Computed properties of In2Al3P3S3 (Pmm2)

This crystal was built from In2Ga3P3S3 (Pmm2; itself a constructed crystal) by replacing Ga by Al.

How was it computed?
Structure relaxed by r2SCAN in the program VASP. Also run on that structure: the hybrid HSE06 (VASP). Relaxed separately: PBEsol (VASP).

Computing times, on virtual CPUs of a shared AMD EPYC server
Method | k-points | One run
r2SCAN (VASP) | 6×2×5 | not given
PBEsol (VASP) | 6×2×5 | not given
rSCAN (GPAW) | 6×2×5 | 4.9 min on 6 CPUs
TASK (VASP) | 6×2×5 | not given
DD-RSH-CAM (VASP) | 4×1×3 | not given
HSE06 (VASP) | 4×1×3 | not given
One run is the wall time to compute the 11-atom cell from scratch, at fixed geometry with those k-points, plus any analysis of its bands, orbitals and charges, which differs between methods. One run of DD-RSH-CAM (VASP) leaves out the run for its permittivity.

The formation energy's elemental references include orthorhombic P and the S8 molecule.

What does the calculation predict?
Property | r2SCAN | HSE06 | PBEsol
Band gap (eV) | 1.78 | 2.37 | 1.30
Formation energy (eV/atom) | −0.759 | n/a | −0.576
Volume per atom (Å³) | 23.24 | n/a | 22.93
Mean static permittivity | n/a | n/a | 13.2
Bulk modulus (GPa) | 52 | n/a | 47
Harmonic-mean electron mass (m_e) | n/a | n/a | 0.305

In r2SCAN the valence edge is mainly S p. TASK in the program VASP disagrees on the harmonic-mean electron mass, giving 0.494 m_e.

What is known of its stability?
At 0 K, PBEsol finds no imaginary vibration at the zone centre.

Where are the atoms?
data_In2Al3P3S3
_symmetry_space_group_name_H-M 'Pmm2'
_symmetry_Int_Tables_number 25
_cell_length_a 3.912
_cell_length_b 11.905
_cell_length_c 5.491
_cell_angle_alpha 90
_cell_angle_beta 90
_cell_angle_gamma 90
loop_
_atom_site_label
_atom_site_fract_x
_atom_site_fract_y
_atom_site_fract_z
P1 0.5 0 0.7662
P2 0 0.16 0.2676
S1 0 0.5 0.2523
S2 0.5 0.3287 0.7103
Al1 0 0 0.0133
Al2 0.5 0.1617 0.5124
In1 0 0.3358 0.0014

In has 1 P at 2.55 and 3 S at 2.39 to 2.53 Å.